Relaxed point defects in Y6WO12 (R-3)

Each is one defect in a periodic cell, named by the atoms that it adds and removes. Nearby atoms may have rearranged, and its site needn't be the most stable one. Unless it was free, the lattice is the bulk crystal's, which may come from another functional.

One W vacancy (O72W5Y36), relaxed in r2SCAN:
113
Lattice="0 -11.2724 -3.108 -9.7622 -28.1811 -3.108 -9.7622 -11.2724 -12.4322" pbc="T T T"
O -18.222 -43.626 -16.212
Y -17.211 -45.543 -15.742
Y -15.5 -34.46 -15.749
Y -16.165 -38.369 -15.649
Y -16.935 -42.055 -15.258
O -15.499 -40.403 -14.961
O -12.572 -25.591 -14.957
O -17.484 -34.121 -14.911
O -15.905 -43.998 -14.836
O -16.354 -30.588 -14.504
O -13.662 -29.763 -14.474
O -17.959 -37.896 -14.404
O -14.212 -32.518 -14.449
O -15.393 -37.939 -13.497
O -15.096 -35.108 -13.476
O -10.869 -29.485 -13.466
O -12.921 -36.933 -13.449
O -10.433 -26.791 -13.42
O -11.829 -33.561 -13.058
O -13.412 -23.711 -13.094
O -13.833 -27.235 -13.049
O -9.066 -18.741 -12.971
Y -15.485 -40.163 -12.664
Y -12.384 -25.684 -12.645
Y -11.232 -18.738 -12.634
Y -10.469 -14.871 -12.48
W -14.574 -36.654 -12.42
W -9.787 -28.269 -12.404
Y -8.931 -24.675 -12.374
Y -8.376 -20.764 -12.282
Y -13.831 -33.196 -12.177
Y -13.249 -29.207 -12.223
Y -12.113 -22.191 -12.139
O -11.004 -24.12 -11.851
O -12.66 -31.286 -11.815
O -10.587 -20.711 -11.828
O -9.17 -13.333 -11.474
O -13.53 -35.403 -11.351
O -14.014 -38.117 -11.288
O -11.325 -27.99 -11.301
O -13.026 -42.63 -10.387
O -10.857 -35.055 -10.384
O -10.335 -32.308 -10.352
O -8.177 -17.326 -10.343
O -13.411 -29.377 -9.957
O -8.963 -24.442 -9.987
O -11.717 -39.192 -9.915
O -13.859 -32.924 -9.911
O -8.547 -20.97 -9.922
O -6.83 -13.871 -9.88
Y -12.403 -31.357 -9.569
Y -11.16 -24.339 -9.566
Y -7.476 -22.904 -9.579
Y -10.607 -20.411 -9.52
Y -6.355 -15.953 -9.501
W -9.775 -33.858 -9.319
Y -8.287 -26.378 -9.219
Y -7.172 -19.413 -9.164
Y -13.154 -34.857 -9.105
Y -8.958 -30.384 -9.146
Y -12.053 -27.806 -9.125
O -11.035 -29.825 -8.72
O -10.523 -26.303 -8.736
O -6.113 -21.367 -8.731
O -5.638 -17.906 -8.709
O -7.725 -11.548 -8.731
O -12.487 -36.919 -8.598
O -9.262 -18.555 -8.277
O -8.675 -15.725 -8.341
O -6.473 -8.198 -8.349
O -11.333 -33.545 -8.229
O -8.196 -22.872 -7.283
O -5.356 -12.564 -7.277
O -5.943 -15.34 -7.229
O -8.459 -26.527 -7.014
O -9.008 -30.085 -6.866
O -6.937 -19.477 -6.873
Y -11.26 -30.016 -6.554
Y -7.494 -28.53 -6.566
Y -10.532 -26.028 -6.522
Y -5.745 -17.617 -6.464
Y -6.415 -21.535 -6.446
W -4.867 -14.095 -6.218
Y -8.329 -32.038 -5.981
Y -7.184 -25.047 -5.998
Y -4.003 -10.589 -5.963
Y -8.856 -36.029 -5.943
O -7.772 -17.207 -5.668
O -6.164 -27.038 -5.584
O -5.729 -23.465 -5.62
O -10.58 -31.807 -5.459
O -9.267 -24.166 -5.209
O -8.695 -21.355 -5.172
O -6.408 -13.725 -5.167
O -3.686 -12.838 -5.206
O -4.322 -15.579 -5.128
O -8.515 -27.837 -4.47
O -9.348 -26.806 -4.48
O -5.436 -18.205 -4.2
O -6.031 -20.943 -4.123
O -3.353 -20.062 -4.103
O -6.827 -25.035 -3.797
O -2.057 -16.699 -3.715
O -4.211 -10.312 -3.695
O -3.65 -6.774 -3.704
O -1.644 -11.035 -3.467
Y -2.761 -8.733 -3.247
W -4.963 -19.709 -3.072
Y -4.055 -16.225 -2.863
Y -3.617 -12.34 -2.913
Y -2.252 -5.266 -2.846
O -1.243 -7.33 -2.513
O -1.703 -10.698 -2.174
